Relaxed structures: Ti2Nb2GaC3

The amount of Mn in Ti2Nb2GaC3 was varied, by putting it in place of one Ti atom in cells of 48 and 16 atoms. In each cell the atoms and the lattice relaxed.

Ti2Nb2GaC3 (P63/mmc), relaxed in HISS:
{"group": "P6_3/mmc", "cell": {"a": 3.094, "c": 23.415}, "sites": [["C", "2a", 0, 0, 0], ["C", "4f", "1/3", "2/3", 0.6127], ["Ga", "2c", "1/3", "2/3", 0.25], ["Nb", "4f", "1/3", "2/3", 0.0556], ["Ti", "4e", 0, 0, 0.1586]]}

Mn substituting for Ti in Ti2Nb2GaC3 (P63/mmc), 8.33% Mn, spin-polarized, relaxed in r2SCAN:
{"group": "P31m", "cell": {"a": 5.401, "c": 23.493}, "sites": [["C", "1a", 0, 0, 0.5006], ["C", "1a", 0, 0, 0.9983], ["C", "2b", "1/3", "2/3", 0.5007], ["C", "2b", "1/3", "2/3", 0.9989], ["C", "3c", 0, 0.3342, 0.8857], ["C", "3c", 0, 0.3345, 0.6138], ["C", "3c", 0, 0.6665, 0.1123], ["C", "3c", 0, 0.6667, 0.3874], ["Ga", "3c", 0, 0.3333, 0.2498], ["Ga", "3c", 0, 0.6803, 0.7512], ["Mn", "1a", 0, 0, 0.8426], ["Nb", "3c", 0, 0.3335, 0.4443], ["Nb", "3c", 0, 0.3336, 0.0551], ["Nb", "3c", 0, 0.6663, 0.557], ["Nb", "3c", 0, 0.6672, 0.9433], ["Ti", "1a", 0, 0, 0.1584], ["Ti", "1a", 0, 0, 0.3408], ["Ti", "1a", 0, 0, 0.6593], ["Ti", "2b", "1/3", "2/3", 0.1586], ["Ti", "2b", "1/3", "2/3", 0.3408], ["Ti", "2b", "1/3", "2/3", 0.6612], ["Ti", "2b", "1/3", "2/3", 0.8401]]}

Mn substituting for Ti in Ti2Nb2GaC3 (P63/mmc), 8.33% Mn, spin-polarized, relaxed in PBEsol:
{"group": "P31m", "cell": {"a": 5.352, "c": 23.332}, "sites": [["C", "1a", 0, 0, 0.5011], ["C", "1a", 0, 0, 0.9971], ["C", "2b", "1/3", "2/3", 0.5013], ["C", "2b", "1/3", "2/3", 0.998], ["C", "3c", 0, 0.3315, 0.8847], ["C", "3c", 0, 0.335, 0.6146], ["C", "3c", 0, 0.6664, 0.1116], ["C", "3c", 0, 0.6667, 0.3877], ["Ga", "3c", 0, 0.3334, 0.2496], ["Ga", "3c", 0, 0.6899, 0.7522], ["Mn", "1a", 0, 0, 0.8461], ["Nb", "3c", 0, 0.3328, 0.0548], ["Nb", "3c", 0, 0.3336, 0.4447], ["Nb", "3c", 0, 0.6656, 0.9417], ["Nb", "3c", 0, 0.6664, 0.5577], ["Ti", "1a", 0, 0, 0.1582], ["Ti", "1a", 0, 0, 0.3411], ["Ti", "1a", 0, 0, 0.6594], ["Ti", "2b", "1/3", "2/3", 0.1582], ["Ti", "2b", "1/3", "2/3", 0.341], ["Ti", "2b", "1/3", "2/3", 0.6625], ["Ti", "2b", "1/3", "2/3", 0.8386]]}

Mn substituting for Ti in Ti2Nb2GaC3 (P63/mmc), 25% Mn, spin-polarized, relaxed in r2SCAN:
16
Lattice="3.1062 0 0 -1.5531 2.69 0 0 0 23.3017" pbc="T T T"
C 0 0 0.127
Nb 0 1.793 1.416
C 1.553 0.897 2.814
Mn 0 0 3.674
Ga 0 1.793 5.697
Ti 0 0 7.816
C 1.553 0.897 8.921
Nb 0 1.793 10.254
C 0 0 11.582
Nb 1.553 0.897 12.91
C 0 1.793 14.251
Ti 0 0 15.347
Ga 1.553 0.897 17.494
Ti 0 0 19.647
C 0 1.793 20.738
Nb 1.553 0.897 22.072

Mn substituting for Ti in Ti2Nb2GaC3 (P63/mmc), 25% Mn, spin-polarized, relaxed in PBEsol:
16
Lattice="3.0814 0 0 -1.5407 2.6685 0 0 0 23.0839" pbc="T T T"
C 0 0 0.156
Nb 0 1.779 1.462
C 1.541 0.89 2.846
Mn 0 0 3.614
Ga 0 1.779 5.591
Ti 0 0 7.711
C 1.541 0.89 8.812
Nb 0 1.779 10.133
C 0 0 11.455
Nb 1.541 0.89 12.776
C 0 1.779 14.109
Ti 0 0 15.199
Ga 1.541 0.89 17.337
Ti 0 0 19.475
C 0 1.779 20.569
Nb 1.541 0.89 21.885

Mn substituting for Ti in Ti2Nb2GaC3 (P63/mmc), 25% Mn, spin-polarized, relaxed in HISS (doubtful):
16
Lattice="3.1095 0 0 -1.5548 2.6929 0 0 0 23.3071" pbc="T T T"
C 0 0 0.006
Nb 0 1.795 1.288
C 1.555 0.898 2.523
Mn 0 0 3.737
Ga 0 1.795 5.838
Ti 0 0 7.951
C 1.555 0.898 9.027
Nb 0 1.795 10.35
C 0 0 11.651
Nb 1.555 0.898 12.955
C 0 1.795 14.281
Ti 0 0 15.355
Ga 1.555 0.898 17.486
Ti 0 0 19.636
C 0 1.795 20.668
Nb 1.555 0.898 22.052

Mn substituting for Ti in Ti2Nb2GaC3 (P63/mmc), 25% Mn, spin-polarized, relaxed in HSE06 (doubtful):
16
Lattice="3.1187 0 0 -1.5593 2.7009 0 0 0 23.3087" pbc="T T T"
C 0 0 0.03
Nb 0 1.801 1.305
C 1.559 0.9 2.566
Mn 0 0 3.733
Ga 0 1.801 5.804
Ti 0 0 7.925
C 1.559 0.9 9.007
Nb 0 1.801 10.33
C 0 0 11.637
Nb 1.559 0.9 12.945
C 0 1.801 14.271
Ti 0 0 15.352
Ga 1.559 0.9 17.492
Ti 0 0 19.654
C 0 1.801 20.688
Nb 1.559 0.9 22.076
